Relaxed structures from a DFT study of CO2 adsorbed on Si0.5Ge0.5(100)-(2×1), with one H on each dimer atom

They can include metastable forms and reference structures, such as a clean host or a free molecule. Learned potentials proposed many of the starting structures, and made any amorphous part.

A slab (CGe28H24O2Si28), relaxed in r2SCAN+rVV10 with the first 32 atoms held:
83
Lattice="11.0667 0 0 0 11.0667 0 0 0 28" pbc="T T F"
H 3.598 0.842 5.015
H 9.121 0.841 5.006
H 4.704 1.916 5.021
H 10.257 1.954 5.036
H 0.807 3.582 5.037
H 6.372 3.599 5.017
H 1.93 4.685 5.029
H 7.483 4.721 5.046
H 9.133 6.326 5.044
H 3.584 6.371 5
H 4.724 7.489 5.036
H 10.237 7.505 5.044
H 0.831 9.102 5.049
H 6.342 9.119 5.042
H 1.928 10.234 5.017
H 7.467 10.225 5.018
Ge 2.767 0 5.959
Ge 8.3 0 5.959
Si 0 2.767 5.959
Ge 5.533 2.767 5.959
Ge 2.767 5.533 5.959
Si 8.3 5.533 5.959
Si 0 8.3 5.959
Si 5.533 8.3 5.959
Si 1.383 1.383 7.343
Ge 6.917 1.383 7.343
Si 4.15 4.15 7.343
Ge 9.683 4.15 7.343
Si 1.383 6.917 7.343
Si 6.917 6.917 7.343
Ge 4.15 9.683 7.343
Ge 9.683 9.683 7.343
Si 2.724 2.807 8.675
Si 0.051 5.512 8.703
Ge 5.533 5.534 8.721
Ge 2.753 8.278 8.742
Si 8.258 8.303 8.688
Si 5.549 11.046 8.714
Ge 11.064 0.046 8.76
Ge 8.333 2.74 8.787
Ge 4.119 1.385 9.984
Ge 9.666 6.9 9.985
Si 1.369 4.13 10.137
Si 6.933 4.163 10.059
Si 1.395 9.701 10.056
Si 9.716 1.399 10.229
Ge 4.161 6.918 10.223
Ge 6.906 9.666 10.169
Ge 5.534 2.776 11.364
Si 8.281 5.543 11.355
Ge 11.054 8.323 11.363
Si 2.768 11.058 11.354
Si 0.038 2.766 11.58
Ge 2.729 5.492 11.622
Si 5.536 8.304 11.639
Ge 8.34 11.059 11.633
Si 1.461 1.289 12.821
Ge 9.634 4.24 12.85
Si 6.991 6.839 12.841
Si 4.082 9.777 12.835
Ge 6.828 1.436 12.929
Ge 1.283 6.986 12.933
Si 9.779 9.608 12.908
Ge 4.226 4.073 12.951
Si 4.996 0.455 14.11
Ge 3.26 2.174 14.148
Si 6.074 5.07 14.104
Si 10.519 6.053 14.138
Ge 8.796 7.785 14.119
Ge 2.259 8.884 14.115
Si 0.505 10.597 14.067
Ge 7.783 3.318 14.154
H 5.349 0.037 15.498
H 5.754 5.483 15.504
H 10.844 5.656 15.538
H 8.367 8.157 15.546
H 0.164 11.005 15.462
H 2.834 2.505 15.586
H 8.187 2.982 15.599
H 2.658 8.569 15.569
O 2.76 5.538 15.777
C 3.314 6.09 16.636
O 3.864 6.638 17.498

A slab (CGe28H24O2Si28), relaxed in r2SCAN+rVV10 with the first 32 atoms held:
83
Lattice="11.0667 0 0 0 11.0667 0 0 0 28" pbc="T T F"
H 3.598 0.842 5.015
H 9.121 0.841 5.006
H 4.704 1.916 5.021
H 10.257 1.954 5.036
H 0.807 3.582 5.037
H 6.372 3.599 5.017
H 1.93 4.685 5.029
H 7.483 4.721 5.046
H 9.133 6.326 5.044
H 3.584 6.371 5
H 4.724 7.489 5.036
H 10.237 7.505 5.044
H 0.831 9.102 5.049
H 6.342 9.119 5.042
H 1.928 10.234 5.017
H 7.467 10.225 5.018
Ge 2.767 0 5.959
Ge 8.3 0 5.959
Si 0 2.767 5.959
Ge 5.533 2.767 5.959
Ge 2.767 5.533 5.959
Si 8.3 5.533 5.959
Si 0 8.3 5.959
Si 5.533 8.3 5.959
Si 1.383 1.383 7.343
Ge 6.917 1.383 7.343
Si 4.15 4.15 7.343
Ge 9.683 4.15 7.343
Si 1.383 6.917 7.343
Si 6.917 6.917 7.343
Ge 4.15 9.683 7.343
Ge 9.683 9.683 7.343
Si 2.725 2.807 8.675
Si 0.051 5.513 8.703
Ge 5.533 5.534 8.721
Ge 2.754 8.277 8.742
Si 8.258 8.303 8.688
Si 5.55 11.046 8.714
Ge 11.064 0.045 8.76
Ge 8.333 2.741 8.786
Ge 4.119 1.384 9.985
Ge 9.666 6.9 9.986
Si 1.37 4.13 10.136
Si 6.933 4.163 10.058
Si 1.395 9.701 10.055
Si 9.716 1.399 10.228
Ge 4.161 6.918 10.222
Ge 6.905 9.665 10.17
Ge 5.535 2.777 11.364
Si 8.279 5.544 11.355
Ge 11.055 8.323 11.363
Si 2.769 11.056 11.354
Si 0.038 2.766 11.578
Ge 2.73 5.492 11.622
Si 5.536 8.304 11.641
Ge 8.341 11.059 11.633
Si 1.458 1.286 12.818
Ge 9.632 4.237 12.848
Si 6.988 6.836 12.843
Si 4.079 9.774 12.836
Ge 6.831 1.438 12.928
Ge 1.288 6.99 12.932
Si 9.782 9.61 12.908
Ge 4.231 4.078 12.951
Si 5 0.452 14.106
Ge 3.265 2.171 14.136
Si 6.071 5.074 14.117
Si 10.516 6.057 14.125
Ge 8.793 7.788 14.115
Ge 2.263 8.882 14.127
Si 0.508 10.595 14.07
Ge 7.781 3.322 14.157
H 5.348 0.042 15.498
H 5.741 5.485 15.512
H 10.832 5.659 15.529
H 8.373 8.155 15.547
H 0.162 11.011 15.461
H 2.837 2.49 15.58
H 8.193 2.979 15.598
H 2.661 8.553 15.574
O 2.766 5.539 15.768
C 2.207 4.993 16.629
O 1.653 4.452 17.492

A slab (CGe28H24O2Si28), relaxed in r2SCAN+rVV10 with the first 32 atoms held:
83
Lattice="11.0667 0 0 0 11.0667 0 0 0 28" pbc="T T F"
H 3.598 0.842 5.015
H 9.121 0.841 5.006
H 4.704 1.916 5.021
H 10.257 1.954 5.036
H 0.807 3.582 5.037
H 6.372 3.599 5.017
H 1.93 4.685 5.029
H 7.483 4.721 5.046
H 9.133 6.326 5.044
H 3.584 6.371 5
H 4.724 7.489 5.036
H 10.237 7.505 5.044
H 0.831 9.102 5.049
H 6.342 9.119 5.042
H 1.928 10.234 5.017
H 7.467 10.225 5.018
Ge 2.767 0 5.959
Ge 8.3 0 5.959
Si 0 2.767 5.959
Ge 5.533 2.767 5.959
Ge 2.767 5.533 5.959
Si 8.3 5.533 5.959
Si 0 8.3 5.959
Si 5.533 8.3 5.959
Si 1.383 1.383 7.343
Ge 6.917 1.383 7.343
Si 4.15 4.15 7.343
Ge 9.683 4.15 7.343
Si 1.383 6.917 7.343
Si 6.917 6.917 7.343
Ge 4.15 9.683 7.343
Ge 9.683 9.683 7.343
Si 2.724 2.806 8.674
Si 0.05 5.513 8.703
Ge 5.534 5.534 8.721
Ge 2.753 8.278 8.742
Si 8.258 8.304 8.689
Si 5.551 11.047 8.715
Ge 11.063 0.045 8.761
Ge 8.332 2.74 8.787
Ge 4.119 1.384 9.984
Ge 9.665 6.901 9.986
Si 1.366 4.127 10.133
Si 6.933 4.163 10.059
Si 1.394 9.701 10.056
Si 9.713 1.396 10.231
Ge 4.164 6.921 10.221
Ge 6.909 9.669 10.171
Ge 5.537 2.773 11.364
Si 8.28 5.544 11.354
Ge 11.049 8.328 11.364
Si 2.77 11.056 11.353
Si 0.035 2.762 11.578
Ge 2.729 5.492 11.61
Si 5.54 8.308 11.64
Ge 8.341 11.059 11.646
Si 1.46 1.288 12.818
Ge 9.633 4.239 12.847
Si 6.992 6.841 12.842
Si 4.084 9.778 12.835
Ge 6.825 1.437 12.94
Ge 4.223 4.076 12.941
Ge 1.286 6.984 12.921
Si 9.78 9.605 12.923
Si 4.988 0.46 14.115
Ge 3.255 2.181 14.142
Si 6.058 5.083 14.106
Si 10.527 6.047 14.131
Ge 8.802 7.775 14.126
Ge 2.273 8.869 14.117
Si 0.522 10.585 14.064
Ge 7.769 3.334 14.15
H 5.325 0.046 15.508
H 5.717 5.492 15.501
H 10.87 5.645 15.527
H 0.207 10.997 15.466
H 2.823 2.525 15.577
H 8.177 3.023 15.603
H 8.376 8.127 15.558
H 2.667 8.532 15.564
O 8.308 0.021 15.789
C 8.884 0.57 16.637
O 9.454 1.114 17.487

A slab (CGe28H24O2Si28), relaxed in r2SCAN+rVV10 with the first 32 atoms held:
83
Lattice="11.0667 0 0 0 11.0667 0 0 0 28" pbc="T T F"
H 3.598 0.842 5.015
H 9.121 0.841 5.006
H 4.704 1.916 5.021
H 10.257 1.954 5.036
H 0.807 3.582 5.037
H 6.372 3.599 5.017
H 1.93 4.685 5.029
H 7.483 4.721 5.046
H 9.133 6.326 5.044
H 3.584 6.371 5
H 4.724 7.489 5.036
H 10.237 7.505 5.044
H 0.831 9.102 5.049
H 6.342 9.119 5.042
H 1.928 10.234 5.017
H 7.467 10.225 5.018
Ge 2.767 0 5.959
Ge 8.3 0 5.959
Si 0 2.767 5.959
Ge 5.533 2.767 5.959
Ge 2.767 5.533 5.959
Si 8.3 5.533 5.959
Si 0 8.3 5.959
Si 5.533 8.3 5.959
Si 1.383 1.383 7.343
Ge 6.917 1.383 7.343
Si 4.15 4.15 7.343
Ge 9.683 4.15 7.343
Si 1.383 6.917 7.343
Si 6.917 6.917 7.343
Ge 4.15 9.683 7.343
Ge 9.683 9.683 7.343
Si 2.737 2.802 8.675
Si 0.04 5.516 8.704
Ge 5.529 5.538 8.72
Ge 2.751 8.28 8.741
Si 8.264 8.29 8.689
Si 5.545 11.058 8.714
Ge 11.064 0.046 8.76
Ge 8.335 2.738 8.787
Ge 4.136 1.401 10.014
Ge 9.651 6.883 10.017
Si 1.371 4.127 10.109
Si 6.934 4.166 10.05
Si 1.395 9.704 10.057
Ge 6.907 9.666 10.139
Si 9.716 1.396 10.233
Ge 4.158 6.923 10.222
Ge 5.564 2.808 11.401
Si 8.249 5.516 11.394
Ge 11.051 8.324 11.365
Si 2.77 11.063 11.359
Si 0.057 2.771 11.56
Ge 2.712 5.487 11.598
Si 5.538 8.331 11.618
Ge 8.333 11.037 11.616
Si 1.46 1.291 12.823
Ge 9.661 4.229 12.844
Si 6.979 6.876 12.837
Si 4.079 9.78 12.838
Ge 6.833 1.408 12.924
Ge 4.204 4.085 12.947
Ge 1.284 6.985 12.926
Si 9.779 9.607 12.912
Si 4.99 0.457 14.12
Si 10.524 6.051 14.142
Ge 8.8 7.786 14.131
Ge 2.263 8.877 14.121
Si 0.507 10.594 14.071
Ge 3.255 2.18 14.156
Si 5.588 5.568 14.217
Ge 8.265 2.836 14.277
H 4.678 6.502 14.935
H 9.195 1.935 15.099
H 5.35 0.044 15.507
O 6.403 4.827 15.477
H 10.86 5.65 15.538
H 0.168 11.001 15.465
H 2.828 2.525 15.589
H 8.373 8.156 15.558
H 2.662 8.538 15.565
C 7.377 3.925 15.731
O 7.75 3.751 16.855
